Relaxed structures: I4/mmm Ba2ZrO4(001) on F-43m ScPdSb(100)

5 cells of Ba2ZrO4(001) on 4 of ScPdSb(100), with [120] along [01-1]; the film is strained by −4.3% and −4.3% in the plane and +3.4% along its normal. The learned potential PET-MAD placed the film on the substrate, for up to three pairs of terminations. DFT then relaxed up to 6 Å on each side of the interface, with the rest of the substrate held and the rest of the film rigid, and the same atoms of each slab alone.

The interface (30 Ba, 60 O, 28 Pd, 28 Sb, 28 Sc and 15 Zr atoms), relaxed in r2SCAN+rVV10:
189
Lattice="0 8.949 0 -8.949 0 0 0 0 56" pbc="T T F"
Pd -2.234 4.467 7.046
Pd -6.708 8.941 7.046
Sb -2.237 2.095 8.161
Sb -6.71 2.369 8.157
Sb -6.711 6.57 8.161
Sb -2.235 6.844 8.157
Sc -4.403 0 8.316
Sc -0.071 0.001 8.314
Sc -8.877 4.475 8.316
Sc -4.545 4.475 8.314
Pd -8.948 2.236 9.844
Pd -4.475 2.236 9.844
Pd -4.473 6.71 9.844
Pd 0 6.711 9.844
Sc -6.711 2.242 11.38
Sc -2.236 2.235 11.38
Sb -4.474 4.473 11.411
Sb -0.002 4.473 11.412
Sc -6.711 6.709 11.38
Sc -2.237 6.716 11.38
Sb -8.948 8.948 11.411
Sb -4.476 8.948 11.412
Pd -6.712 0 12.966
Pd -2.237 0 12.966
Pd -6.712 4.475 12.966
Pd -2.237 4.475 12.966
Sc -4.475 0 14.548
Sc 0 0 14.548
Sb -6.712 2.237 14.548
Sb -2.237 2.237 14.548
Sc -4.475 4.475 14.548
Sc 0 4.475 14.548
Sb -6.712 6.712 14.548
Sb -2.237 6.712 14.548
Pd -4.475 2.237 16.13
Pd 0 2.237 16.13
Pd -4.475 6.712 16.13
Pd 0 6.712 16.13
Sb -4.475 0 17.712
Sb 0 0 17.712
Sc -6.712 2.237 17.712
Sc -2.237 2.237 17.712
Sb -4.475 4.475 17.712
Sb 0 4.475 17.712
Sc -6.712 6.712 17.712
Sc -2.237 6.712 17.712
Pd -6.712 0 19.294
Pd -2.237 0 19.294
Pd -6.712 4.475 19.294
Pd -2.237 4.475 19.294
Sc -4.475 0 20.876
Sc 0 0 20.876
Sb -6.712 2.237 20.876
Sb -2.237 2.237 20.876
Sc -4.475 4.475 20.876
Sc 0 4.475 20.876
Sb -6.712 6.712 20.876
Sb -2.237 6.712 20.876
Pd -4.475 2.237 22.458
Pd 0 2.237 22.458
Pd -4.475 6.712 22.458
Pd 0 6.712 22.458
Sb -0.013 0.003 24.022
Sc -6.713 2.244 24.034
Sb -4.473 4.471 24.009
Sb -0.005 4.479 24.008
Sc -6.713 6.707 24.035
Sb -4.465 8.947 24.022
Sc -2.234 2.237 24.063
Sc -2.243 6.713 24.063
Pd -6.713 0.002 25.557
Pd -2.239 0.001 25.624
Pd -6.714 4.476 25.552
Pd -2.239 4.476 25.569
Sc -8.935 0.112 27.102
Sc -4.461 4.311 27.092
Sc -0.019 4.641 27.091
Sc -4.492 8.843 27.102
Sb -6.623 2.213 27.219
Sb -6.808 6.74 27.219
Sb -2.26 2.242 27.336
Sb -2.221 6.709 27.337
Pd -8.843 2.741 28.679
Pd -4.589 6.214 28.678
O -8.601 3.553 30.706
O -4.851 5.392 30.697
Ba -5.857 2.666 30.805
Ba -2.254 4.484 30.798
Ba -7.6 6.305 30.806
O -6.745 0.021 30.915
Ba -0.529 0.834 31.002
O -3.223 1.72 30.951
O -1.296 7.241 30.952
Ba -3.99 8.126 31.005
O -6.735 4.486 32.67
O -5.901 7.13 32.93
Zr -6.732 0.007 32.978
O -7.562 1.833 32.981
Zr -3.155 1.814 33.009
O -1.31 2.63 32.963
Zr -8.503 3.593 33
O -4.027 3.611 32.965
O -0.508 5.341 32.96
Zr -4.962 5.37 33.008
O -3.206 6.329 32.966
Zr -1.36 7.148 33.011
O -2.256 0.006 33.113
O -4.913 0.843 33.15
O -8.545 8.105 33.151
Ba -0.469 0.893 35.091
Ba -5.823 2.643 35.097
O -8.46 3.629 35.109
Ba -2.255 4.48 35.08
O -5.015 5.345 35.108
Ba -7.644 6.319 35.097
Ba -4.042 8.073 35.094
O -3.132 1.871 35.221
O -1.384 7.091 35.221
O -6.727 8.947 35.221
O -0.469 0.901 37.775
O -5.839 2.691 37.775
O -2.259 4.481 37.775
O -7.629 6.271 37.775
O -4.049 8.061 37.775
Ba -6.732 0.007 37.862
Ba -3.152 1.797 37.862
Ba -8.521 3.587 37.862
Ba -4.942 5.377 37.862
Ba -1.362 7.166 37.862
O -2.256 0.002 39.947
O -4.946 0.901 39.941
Zr -0.469 0.902 39.943
O -7.626 1.791 39.947
Zr -5.838 2.692 39.943
O -1.366 2.691 39.941
O -4.046 3.581 39.947
O -6.735 4.48 39.941
Zr -2.259 4.482 39.943
O -0.467 5.371 39.947
Zr -7.628 6.271 39.943
O -3.156 6.27 39.941
O -5.836 7.161 39.947
O -8.525 8.06 39.941
Zr -4.048 8.061 39.943
Ba -6.732 0.008 42.023
Ba -3.152 1.798 42.023
Ba -8.522 3.587 42.023
Ba -4.942 5.377 42.023
Ba -1.363 7.167 42.023
O -0.469 0.902 42.113
O -5.839 2.692 42.113
O -2.259 4.482 42.113
O -7.628 6.272 42.113
O -4.049 8.062 42.113
O -6.734 0.012 44.693
O -3.155 1.802 44.693
O -8.524 3.591 44.693
O -4.945 5.381 44.693
O -1.365 7.171 44.693
Ba -0.47 0.903 44.786
Ba -5.839 2.692 44.786
Ba -2.26 4.482 44.786
Ba -7.629 6.272 44.786
Ba -4.049 8.062 44.786
Zr -6.736 0.008 46.88
O -4.946 0.897 46.887
O -7.649 1.788 46.876
Zr -3.156 1.798 46.88
O -1.367 2.687 46.887
Zr -8.526 3.587 46.88
O -4.07 3.578 46.876
O -6.736 4.477 46.887
Zr -4.946 5.377 46.88
O -0.49 5.368 46.876
O -3.156 6.267 46.887
O -5.86 7.157 46.876
Zr -1.366 7.167 46.88
O -8.526 8.056 46.887
O -2.28 8.947 46.876
Ba -0.465 0.905 48.941
Ba -5.835 2.695 48.941
Ba -2.255 4.484 48.941
Ba -7.624 6.274 48.941
Ba -4.045 8.064 48.941
O -6.735 0.008 49
O -3.156 1.798 49
O -8.525 3.588 49
O -4.946 5.377 49
O -1.366 7.167 49

The strained slab of I4/mmm Ba2ZrO4(001) alone (30 Ba, 60 O and 15 Zr atoms), relaxed in r2SCAN+rVV10:
105
Lattice="0 8.949 0 -8.949 0 0 0 0 32" pbc="T T F"
O -6.735 0.008 6.944
O -3.155 1.798 6.944
O -8.525 3.588 6.944
O -4.945 5.378 6.944
O -1.366 7.168 6.944
Ba -0.467 0.908 7.002
Ba -5.836 2.698 7.002
Ba -2.257 4.488 7.002
Ba -7.626 6.278 7.002
Ba -4.046 8.068 7.002
Zr -6.734 0.011 9.062
O -2.263 0.008 9.062
O -4.941 0.898 9.061
O -7.632 1.798 9.062
Zr -3.154 1.801 9.062
O -1.361 2.688 9.061
Zr -8.523 3.591 9.062
O -4.053 3.588 9.062
O -6.731 4.478 9.061
Zr -4.944 5.381 9.062
O -0.473 5.378 9.062
O -3.151 6.268 9.061
O -5.843 7.168 9.062
Zr -1.364 7.171 9.062
O -8.52 8.057 9.061
O -6.735 0.012 11.25
Ba -0.468 0.907 11.157
O -3.156 1.802 11.25
Ba -5.837 2.697 11.157
O -8.525 3.592 11.25
Ba -2.257 4.487 11.157
O -4.946 5.382 11.25
Ba -7.627 6.276 11.157
O -1.366 7.172 11.25
Ba -4.047 8.066 11.157
O -0.47 0.905 13.832
O -5.839 2.695 13.832
O -2.26 4.484 13.832
O -7.629 6.274 13.832
O -4.049 8.064 13.832
Ba -6.732 0.011 13.919
Ba -3.152 1.801 13.919
Ba -8.522 3.59 13.919
Ba -4.942 5.38 13.919
Ba -1.363 7.17 13.919
O -2.257 0.005 16.003
O -4.946 0.904 15.997
Zr -0.469 0.905 15.999
O -7.626 1.795 16.003
Zr -5.839 2.695 15.999
O -1.366 2.694 15.997
O -4.047 3.585 16.003
O -6.736 4.484 15.997
Zr -2.259 4.485 15.999
O -0.467 5.375 16.003
Zr -7.628 6.275 15.999
O -3.156 6.274 15.997
O -5.836 7.164 16.003
O -8.525 8.064 15.997
Zr -4.049 8.065 15.999
Ba -6.732 0.011 18.079
Ba -3.153 1.801 18.079
Ba -8.522 3.591 18.079
Ba -4.943 5.381 18.079
Ba -1.363 7.17 18.079
O -0.469 0.906 18.17
O -5.839 2.696 18.17
O -2.259 4.485 18.17
O -7.629 6.275 18.17
O -4.049 8.065 18.17
O -6.735 0.015 20.749
O -3.155 1.805 20.749
O -8.525 3.595 20.749
O -4.945 5.385 20.749
O -1.365 7.174 20.749
Ba -0.47 0.906 20.843
Ba -5.839 2.696 20.843
Ba -2.26 4.486 20.843
Ba -7.629 6.276 20.843
Ba -4.05 8.065 20.843
Zr -6.736 0.011 22.937
O -2.28 0.002 22.932
O -4.947 0.901 22.943
O -7.65 1.792 22.932
Zr -3.156 1.801 22.937
O -1.367 2.691 22.943
Zr -8.526 3.591 22.937
O -4.07 3.581 22.932
O -6.736 4.48 22.943
Zr -4.946 5.381 22.937
O -0.491 5.371 22.932
O -3.157 6.27 22.943
O -5.86 7.161 22.932
Zr -1.367 7.17 22.937
O -8.526 8.06 22.943
Ba -0.466 0.908 24.998
Ba -5.835 2.698 24.998
Ba -2.255 4.488 24.998
Ba -7.625 6.278 24.998
Ba -4.045 8.068 24.998
O -6.736 0.011 25.056
O -3.156 1.801 25.056
O -8.525 3.591 25.056
O -4.946 5.381 25.056
O -1.366 7.171 25.056
